Trigonal SrIn2Ge2O8 from first principles

This crystal was built from SrAl2Ge2O8 (P-3; itself a constructed crystal) by replacing Al by In.

r2SCAN: meta-GGA DFT (VASP), gave the structure
HSE06: hybrid DFT (VASP), at the r2SCAN geometry
PBEsol: plane-wave DFT (GPAW), relaxed for itself

Computing times, on virtual CPUs of a shared Intel Xeon server
Method | k-points | One run
r2SCAN (VASP) | 5×5×3 | not given
PBEsol (GPAW) | 5×5×3 | 4.1 min on 2 CPUs
HLE17 (VASP) | 5×5×3 | not given
RS-DDH (VASP) | 3×3×2 | not given
HSE06 (VASP) | 3×3×2 | not given
HSE06+BSE (VASP) | 5×5×3 | not given
One run is the wall time to compute the 13-atom cell from scratch, at fixed geometry with those k-points, plus any analysis of its bands, orbitals and charges, which differs between methods. One run of RS-DDH (VASP) leaves out the run for its permittivity. The time of a method with +BSE in its name includes its semilocal bands and screening, but not the run whose gap it borrows.

A machine-learned potential finds that this structure, once disturbed, distorts and gains at least 34 meV per atom.

The crystal is trigonal (P-3). Its primitive cell in extended XYZ format, in Å:
13
Lattice="5.5784 0 0 -2.7892 4.831 0 0 0 8.1716" pbc="T T T"
O 0 3.221 4.358
O 2.789 1.61 3.814
O 4.444 1.729 1.497
O -1.655 3.102 6.675
O 1.859 2.984 1.497
O 0.931 1.847 6.675
O 2.065 0.117 1.497
O 0.725 4.714 6.675
In 0 3.221 2.376
In 2.789 1.61 5.796
Ge 0 3.221 6.072
Ge 2.789 1.61 2.099
Sr 0 0 0

Property | r2SCAN | HSE06 | PBEsol
Band gap (eV) | 2.79 | 3.97 | 2.15
Formation energy (eV/atom) | −2.020 | n/a | −1.828
Volume per atom (Å³) | 16.94 | n/a | 16.92
Bulk modulus (GPa) | 80 | n/a | 79
Harmonic-mean electron mass (m_e) | 0.394 | n/a | 0.376
Shear modulus (GPa) | 21 | n/a | 18

In r2SCAN the gap is indirect; the valence edge is mainly O p; the conduction edge is mainly In s, O s and O p. The hybrid RS-DDH in the program VASP disagrees on the band gap, giving 5.23 eV. Excitons were added by the Bethe-Salpeter equation (HSE06+BSE, in VASP), on r2SCAN bands moved rigidly to the gap of HSE06. In tests, such excitons' binding energies lay 10 to 90% above those of published calculations. The ions are held still. In a polar crystal their screening weakens the real binding, at times severalfold if it is well under 1 eV. The equation's k-mesh and limited bands can put its refractive index 5% off, or 10% near the absorption edge. HSE06's gap is often 1 to 3 eV too narrow in a wide-gap crystal, and about 1 eV in a thin film, which puts the excitons too low by as much, and an index up to 15% too high. In HSE06+BSE, the lowest direct exciton's binding energy is 0.86 eV, the lowest bright exciton's energy is 3.22 eV and the mean refractive index at 589 nm is 1.85. The binding energy counts from the smallest direct gap, and that exciton is bright.

At 0 K, PBEsol finds it unstable, with imaginary vibration at the zone centre (down to 115i cm⁻¹).